Relaxed point defects in ZrPd6Au5 (Cmmm)

Each is one defect in a periodic cell, named by the atoms that it adds and removes. Nearby atoms may have rearranged, and its site needn't be the most stable one. Unless it was free, the lattice is the bulk crystal's, which may come from another functional.

One Zr vacancy (Au30Pd36Zr5), relaxed in r2SCAN:
71
Lattice="-6.1804 -6.1473 7.7473 6.1804 -6.1473 7.7473 -24.7214 0 15.4946" pbc="T T T"
Au -2.058 -2.021 3.866
Pd -2.063 -4.116 5.835
Pd 2.063 -4.116 5.835
Pd -4.118 -2.021 5.834
Zr -2.106 -6.147 7.747
Zr 2.106 -6.147 7.747
Au -8.181 -4.123 7.747
Au -4.18 -4.123 7.747
Au 0 -4.103 7.747
Au -6.18 -2.061 7.747
Zr -12.361 0 7.747
Pd -8.234 -6.147 9.598
Pd -4.127 -6.147 9.598
Pd 0 -6.147 9.638
Pd -10.298 -4.116 9.66
Pd -6.18 -4.109 9.678
Pd -12.361 -2.025 9.665
Au -4.122 -8.168 11.613
Au 0 -8.186 11.627
Au -10.284 -6.147 11.601
Au -6.18 -6.147 11.599
Au -2.076 -6.147 11.601
Au -12.361 -4.109 11.627
Au -8.238 -4.127 11.613
Au -14.419 -2.021 11.629
Pd 0 -10.256 13.563
Pd -6.18 -8.172 13.577
Pd -2.063 -8.169 13.581
Pd -12.361 -6.147 13.6
Pd -8.235 -6.147 13.611
Pd -4.126 -6.147 13.611
Pd -14.423 -4.126 13.581
Pd -10.298 -4.126 13.581
Pd -16.478 -2.032 13.582
Au -8.248 -8.213 15.495
Au -4.113 -8.213 15.495
Zr -14.423 -6.147 15.495
Zr -10.299 -6.147 15.495
Au -20.609 -4.082 15.495
Au -16.474 -4.082 15.495
Pd -8.243 -10.263 17.407
Pd -14.423 -8.169 17.408
Pd -10.298 -8.169 17.408
Pd -20.596 -6.147 17.378
Pd -16.486 -6.147 17.378
Pd -12.361 -6.147 17.389
Pd -22.659 -4.126 17.408
Pd -18.541 -4.122 17.412
Pd -24.721 -2.039 17.426
Au -10.303 -10.274 19.36
Au -16.483 -8.168 19.376
Au -12.361 -8.186 19.362
Au -22.645 -6.147 19.388
Au -18.541 -6.147 19.391
Au -14.437 -6.147 19.388
Au -24.721 -4.109 19.362
Au -20.599 -4.127 19.376
Pd -12.361 -10.27 21.324
Pd -18.541 -8.186 21.311
Pd -14.424 -8.179 21.329
Pd -24.721 -6.147 21.351
Pd -20.594 -6.147 21.391
Pd -16.488 -6.147 21.391
Au -18.541 -10.234 23.242
Au -24.721 -8.192 23.242
Au -20.541 -8.171 23.242
Au -16.541 -8.171 23.242
Pd -20.604 -10.273 25.155
Pd -26.784 -8.179 25.154
Pd -22.658 -8.179 25.154
Au -22.663 -10.274 27.124

One Pd vacancy (Au30Pd35Zr6), relaxed in r2SCAN:
71
Lattice="-6.1804 -6.1473 7.7473 6.1804 -6.1473 7.7473 -24.7214 0 15.4946" pbc="T T T"
Au -2.061 -2.027 3.878
Pd -2.051 -4.131 5.809
Pd 2.051 -4.131 5.809
Pd -4.133 -2.023 5.846
Au -4.122 -4.093 7.741
Pd -8.234 -6.147 9.63
Pd -4.127 -6.147 9.63
Pd 0 -6.147 9.63
Pd -10.304 -4.131 9.669
Pd -6.18 -4.11 9.666
Pd -12.361 -2.028 9.675
Au -4.119 -8.175 11.625
Au 0 -8.17 11.63
Au -10.306 -6.147 11.63
Au -6.18 -6.147 11.627
Au -2.054 -6.147 11.63
Au -12.361 -4.125 11.63
Au -8.241 -4.12 11.625
Au -14.43 -2.028 11.624
Pd 0 -10.265 13.575
Pd -6.18 -8.173 13.567
Pd -2.047 -8.17 13.593
Pd -8.267 -6.147 13.626
Pd -4.093 -6.147 13.626
Pd -14.408 -4.125 13.593
Pd -10.313 -4.125 13.593
Pd -16.49 -2.017 13.556
Pd -12.361 -6.147 13.659
Au -6.18 -10.241 15.488
Au -2.058 -10.24 15.488
Au -8.235 -8.209 15.495
Au -4.126 -8.209 15.495
Zr -14.432 -6.147 15.533
Zr -10.29 -6.147 15.533
Zr -6.18 -6.147 15.481
Au -20.595 -4.086 15.495
Au -16.487 -4.086 15.495
Au -18.541 -2.053 15.488
Au -12.361 -8.153 15.559
Au -12.361 -4.142 15.559
Pd -8.237 -10.278 17.416
Pd -14.423 -8.171 17.403
Pd -10.299 -8.171 17.403
Pd -20.599 -6.147 17.386
Pd -16.483 -6.147 17.386
Pd -22.66 -4.123 17.403
Pd -18.541 -4.12 17.423
Pd -24.721 -2.038 17.414
Au -12.361 -8.145 19.314
Au -22.717 -6.147 19.299
Au -14.365 -6.147 19.299
Au -24.721 -4.149 19.314
Au -10.3 -10.267 19.373
Au -16.472 -8.175 19.371
Au -18.541 -6.147 19.373
Au -20.61 -4.12 19.371
Pd -12.361 -10.269 21.315
Pd -18.541 -8.177 21.323
Pd -14.412 -8.164 21.304
Pd -24.721 -6.147 21.339
Pd -20.616 -6.147 21.346
Pd -16.466 -6.147 21.346
Au -20.599 -8.202 23.236
Au -16.483 -8.202 23.236
Zr -26.781 -6.147 23.236
Zr -22.662 -6.147 23.236
Zr -18.541 -6.147 23.226
Pd -20.603 -10.271 25.151
Pd -26.778 -8.164 25.164
Pd -22.664 -8.164 25.164
Au -22.653 -10.267 27.118

One Au vacancy (Au29Pd36Zr6), relaxed in r2SCAN:
71
Lattice="-6.1804 -6.1473 7.7473 6.1804 -6.1473 7.7473 -24.7214 0 15.4946" pbc="T T T"
Au -1.988 -1.987 3.874
Pd -2.056 -4.116 5.826
Pd 2.056 -4.116 5.826
Pd -4.099 -2.021 5.814
Au -8.237 -4.091 7.745
Au -4.124 -4.091 7.745
Au -6.18 -2.047 7.732
Zr -2.076 -6.147 7.771
Zr 2.076 -6.147 7.771
Pd -8.179 -6.147 9.653
Pd -4.182 -6.147 9.653
Pd 0 -6.147 9.653
Pd -10.279 -4.126 9.68
Pd -6.18 -4.129 9.66
Pd -12.361 -2.032 9.679
Au 0 -8.166 11.621
Au -4.192 -8.134 11.621
Au -10.257 -6.147 11.621
Au -2.103 -6.147 11.621
Au -8.169 -4.16 11.621
Au -12.361 -4.129 11.621
Au -14.431 -2.025 11.621
Pd 0 -10.263 13.563
Pd -6.18 -8.165 13.582
Pd -2.082 -8.168 13.562
Pd -12.361 -6.147 13.589
Pd -8.179 -6.147 13.589
Pd -4.182 -6.147 13.589
Pd -14.442 -4.126 13.562
Pd -10.279 -4.126 13.562
Pd -16.485 -2.031 13.573
Au -6.18 -10.248 15.51
Au -8.237 -8.204 15.497
Au -4.124 -8.204 15.497
Zr -18.541 -6.147 15.497
Zr -14.436 -6.147 15.471
Zr -10.285 -6.147 15.471
Au -20.597 -4.091 15.497
Au -16.485 -4.091 15.497
Au -12.361 -4.101 15.48
Pd -8.262 -10.274 17.428
Pd -14.417 -8.178 17.416
Pd -10.305 -8.178 17.416
Pd -20.61 -6.147 17.379
Pd -16.472 -6.147 17.379
Pd -12.361 -6.147 17.366
Pd -22.665 -4.116 17.416
Pd -18.541 -4.115 17.427
Pd -24.721 -2.018 17.407
Au -10.372 -10.308 19.368
Au -16.471 -8.172 19.368
Au -12.361 -8.192 19.368
Au -22.678 -6.147 19.368
Au -18.541 -6.147 19.368
Au -14.404 -6.147 19.368
Au -24.721 -4.103 19.368
Au -20.611 -4.122 19.368
Pd -12.361 -10.277 21.329
Pd -18.541 -8.179 21.31
Pd -14.417 -8.178 21.321
Pd -24.721 -6.147 21.371
Pd -20.61 -6.147 21.358
Pd -16.472 -6.147 21.358
Au -20.597 -8.204 23.239
Au -16.485 -8.204 23.239
Zr -18.541 -6.147 23.239
Au -24.721 -8.194 23.257
Pd -20.597 -10.264 25.163
Pd -26.803 -8.168 25.175
Pd -22.64 -8.168 25.175
Au -22.651 -10.27 27.116
